Relaxed structures from a DFT study of C2H6 adsorbed on bare Rh(111)

They can include metastable forms and reference structures, such as a clean host or a free molecule. Learned potentials proposed many of the starting structures, and made any amorphous part.

A slab (C2H6Rh64), relaxed in r2SCAN+rVV10 with the first 32 atoms held:
72
Lattice="10.7142 0 0 -5.3571 9.2788 0 0 0 27" pbc="T T F"
Rh 0 1.546 5
Rh 2.679 1.546 5
Rh 5.357 1.546 5
Rh 8.036 1.546 5
Rh -1.339 3.866 5
Rh 1.339 3.866 5
Rh 4.018 3.866 5
Rh 6.696 3.866 5
Rh -2.679 6.186 5
Rh 0 6.186 5
Rh 2.679 6.186 5
Rh 5.357 6.186 5
Rh -4.018 8.506 5
Rh -1.339 8.506 5
Rh 1.339 8.506 5
Rh 4.018 8.506 5
Rh 1.339 0.773 7.187
Rh 4.018 0.773 7.187
Rh 6.696 0.773 7.187
Rh 9.375 0.773 7.187
Rh 0 3.093 7.187
Rh 2.679 3.093 7.187
Rh 5.357 3.093 7.187
Rh 8.036 3.093 7.187
Rh -1.339 5.413 7.187
Rh 1.339 5.413 7.187
Rh 4.018 5.413 7.187
Rh 6.696 5.413 7.187
Rh -2.679 7.732 7.187
Rh 0 7.732 7.187
Rh 2.679 7.732 7.187
Rh 5.357 7.732 7.187
Rh 2.675 0.002 9.34
Rh 5.351 0.002 9.339
Rh 8.031 0.003 9.334
Rh 10.71 0.003 9.335
Rh 1.334 2.322 9.335
Rh 4.013 2.322 9.337
Rh 6.691 2.323 9.335
Rh 9.37 2.322 9.335
Rh -0.005 4.644 9.34
Rh 2.673 4.643 9.337
Rh 5.352 4.642 9.337
Rh 8.031 4.642 9.335
Rh -1.344 6.962 9.341
Rh 1.332 6.962 9.34
Rh 4.013 6.962 9.336
Rh 6.692 6.962 9.335
Rh -0.008 1.551 11.491
Rh 2.669 1.555 11.489
Rh 5.352 1.556 11.489
Rh 8.028 1.551 11.491
Rh -1.349 3.867 11.489
Rh 1.334 3.867 11.489
Rh 4.01 3.87 11.492
Rh 6.689 3.87 11.491
Rh -2.696 6.184 11.485
Rh -0.005 6.185 11.507
Rh 2.676 6.189 11.49
Rh 5.348 6.19 11.491
Rh -4.032 8.509 11.489
Rh -1.349 8.514 11.508
Rh 1.341 8.515 11.484
Rh 4.011 8.51 11.491
H -1.543 8.337 13.731
H 0.143 6.392 13.759
H -1.373 5.982 14.582
C -0.505 6.643 14.622
C -0.899 8.106 14.604
H -0.031 8.767 14.555
H 0.079 6.392 15.51
H -1.491 8.379 15.481

A slab (C2H6Rh64), relaxed in r2SCAN+rVV10 with the first 32 atoms held:
72
Lattice="10.7142 0 0 -5.3571 9.2788 0 0 0 27" pbc="T T F"
Rh 0 1.546 5
Rh 2.679 1.546 5
Rh 5.357 1.546 5
Rh 8.036 1.546 5
Rh -1.339 3.866 5
Rh 1.339 3.866 5
Rh 4.018 3.866 5
Rh 6.696 3.866 5
Rh -2.679 6.186 5
Rh 0 6.186 5
Rh 2.679 6.186 5
Rh 5.357 6.186 5
Rh -4.018 8.506 5
Rh -1.339 8.506 5
Rh 1.339 8.506 5
Rh 4.018 8.506 5
Rh 1.339 0.773 7.187
Rh 4.018 0.773 7.187
Rh 6.696 0.773 7.187
Rh 9.375 0.773 7.187
Rh 0 3.093 7.187
Rh 2.679 3.093 7.187
Rh 5.357 3.093 7.187
Rh 8.036 3.093 7.187
Rh -1.339 5.413 7.187
Rh 1.339 5.413 7.187
Rh 4.018 5.413 7.187
Rh 6.696 5.413 7.187
Rh -2.679 7.732 7.187
Rh 0 7.732 7.187
Rh 2.679 7.732 7.187
Rh 5.357 7.732 7.187
Rh 2.674 0.003 9.334
Rh 5.354 0.001 9.341
Rh 8.03 0.002 9.34
Rh 10.709 0.003 9.335
Rh 1.334 2.323 9.336
Rh 4.013 2.322 9.336
Rh 6.691 2.322 9.336
Rh 9.37 2.323 9.335
Rh -0.005 4.644 9.34
Rh 2.673 4.643 9.335
Rh 5.352 4.642 9.337
Rh 8.031 4.643 9.337
Rh -1.343 6.962 9.338
Rh 1.334 6.963 9.342
Rh 4.012 6.963 9.335
Rh 6.691 6.962 9.336
Rh -0.008 1.551 11.491
Rh 2.67 1.551 11.49
Rh 5.347 1.557 11.489
Rh 8.03 1.555 11.489
Rh -1.349 3.868 11.49
Rh 1.334 3.867 11.49
Rh 4.011 3.87 11.491
Rh 6.689 3.871 11.492
Rh -2.691 6.189 11.489
Rh -0.01 6.187 11.505
Rh 2.681 6.184 11.485
Rh 5.35 6.191 11.491
Rh -4.026 8.511 11.49
Rh -1.357 8.515 11.485
Rh 1.334 8.514 11.509
Rh 4.016 8.51 11.489
H 1.093 8.61 13.716
H 0.204 6.195 13.787
H 2.208 7.504 14.543
C 0.12 6.894 14.641
H -0.877 7.337 14.602
C 1.212 7.945 14.597
H 0.189 6.277 15.539
H 1.174 8.608 15.465

A slab (C2H6Rh64), relaxed in rev-vdW-DF2 with the first 32 atoms held:
72
Lattice="10.7806 0 0 -5.3903 9.3363 0 0 0 27.1674" pbc="T T F"
Rh 0 1.556 5.031
Rh 2.696 1.556 5.031
Rh 5.39 1.556 5.031
Rh 8.086 1.556 5.031
Rh -1.347 3.89 5.031
Rh 1.347 3.89 5.031
Rh 4.043 3.89 5.031
Rh 6.737 3.89 5.031
Rh -2.696 6.224 5.031
Rh 0 6.224 5.031
Rh 2.696 6.224 5.031
Rh 5.39 6.224 5.031
Rh -4.043 8.559 5.031
Rh -1.347 8.559 5.031
Rh 1.347 8.559 5.031
Rh 4.043 8.559 5.031
Rh 1.347 0.778 7.232
Rh 4.043 0.778 7.232
Rh 6.737 0.778 7.232
Rh 9.433 0.778 7.232
Rh 0 3.112 7.232
Rh 2.696 3.112 7.232
Rh 5.39 3.112 7.232
Rh 8.086 3.112 7.232
Rh -1.347 5.447 7.232
Rh 1.347 5.447 7.232
Rh 4.043 5.447 7.232
Rh 6.738 5.447 7.232
Rh -2.696 7.78 7.232
Rh 0 7.78 7.232
Rh 2.696 7.78 7.232
Rh 5.39 7.78 7.232
Rh 2.69 0.003 9.399
Rh 5.384 0.003 9.399
Rh 8.08 0.004 9.395
Rh 10.775 0.003 9.396
Rh 1.342 2.337 9.396
Rh 4.037 2.337 9.397
Rh 6.732 2.337 9.396
Rh 9.428 2.337 9.396
Rh -0.006 4.672 9.399
Rh 2.689 4.672 9.397
Rh 5.384 4.672 9.398
Rh 8.08 4.671 9.396
Rh -1.353 7.006 9.401
Rh 1.34 7.005 9.4
Rh 4.037 7.006 9.397
Rh 6.732 7.006 9.396
Rh -0.008 1.561 11.563
Rh 2.686 1.563 11.562
Rh 5.384 1.564 11.561
Rh 8.078 1.56 11.563
Rh -1.357 3.892 11.561
Rh 1.342 3.892 11.562
Rh 4.035 3.895 11.564
Rh 6.73 3.894 11.563
Rh -2.71 6.224 11.558
Rh -0.006 6.225 11.576
Rh 2.691 6.228 11.563
Rh 5.382 6.229 11.564
Rh -4.054 8.562 11.562
Rh -1.358 8.567 11.574
Rh 1.346 8.566 11.558
Rh 4.035 8.563 11.563
H 0.081 6.374 13.93
H -1.443 8.42 13.945
H -1.427 6.031 14.815
C -0.518 6.65 14.829
C -0.838 8.137 14.836
H 0.071 8.755 14.819
H 0.087 6.356 15.7
H -1.435 8.423 15.715

A slab (C2H6Rh64), relaxed in vdW-DF2 with the first 32 atoms held:
72
Lattice="11.1738 0 0 -5.5869 9.6768 0 0 0 28.1583" pbc="T T F"
Rh 0 1.612 5.215
Rh 2.794 1.612 5.215
Rh 5.587 1.612 5.215
Rh 8.381 1.612 5.215
Rh -1.396 4.032 5.215
Rh 1.396 4.032 5.215
Rh 4.19 4.032 5.215
Rh 6.983 4.032 5.215
Rh -2.794 6.451 5.215
Rh 0 6.451 5.215
Rh 2.794 6.451 5.215
Rh 5.587 6.451 5.215
Rh -4.19 8.871 5.215
Rh -1.396 8.871 5.215
Rh 1.396 8.871 5.215
Rh 4.19 8.871 5.215
Rh 1.396 0.806 7.495
Rh 4.19 0.806 7.495
Rh 6.983 0.806 7.495
Rh 9.777 0.806 7.495
Rh 0 3.226 7.495
Rh 2.794 3.226 7.495
Rh 5.587 3.226 7.495
Rh 8.381 3.226 7.495
Rh -1.396 5.645 7.495
Rh 1.396 5.645 7.495
Rh 4.19 5.645 7.495
Rh 6.983 5.645 7.495
Rh -2.794 8.064 7.495
Rh 0 8.064 7.495
Rh 2.794 8.064 7.495
Rh 5.587 8.064 7.495
Rh 2.788 0.003 9.737
Rh 5.581 0.003 9.736
Rh 8.375 0.003 9.735
Rh 11.169 0.003 9.736
Rh 1.391 2.422 9.736
Rh 4.185 2.422 9.736
Rh 6.978 2.423 9.736
Rh 9.772 2.422 9.736
Rh -0.006 4.842 9.737
Rh 2.788 4.842 9.736
Rh 5.581 4.842 9.737
Rh 8.375 4.842 9.736
Rh -1.402 7.261 9.738
Rh 1.391 7.261 9.738
Rh 4.185 7.261 9.737
Rh 6.978 7.261 9.736
Rh -0.008 1.617 11.984
Rh 2.785 1.619 11.984
Rh 5.58 1.619 11.983
Rh 8.373 1.617 11.984
Rh -1.406 4.035 11.983
Rh 1.39 4.034 11.983
Rh 4.182 4.037 11.985
Rh 6.976 4.037 11.985
Rh -2.805 6.454 11.982
Rh -0.006 6.453 11.99
Rh 2.789 6.456 11.983
Rh 5.579 6.456 11.985
Rh -4.199 8.875 11.984
Rh -1.407 8.879 11.985
Rh 1.393 8.878 11.98
Rh 4.183 8.875 11.985
H 0.046 6.55 14.621
H -1.254 8.729 14.845
H 0.42 8.95 15.361
C -0.315 6.903 15.597
C -0.513 8.428 15.594
H -1.25 6.378 15.807
H 0.422 6.596 16.343
H -0.864 8.785 16.565
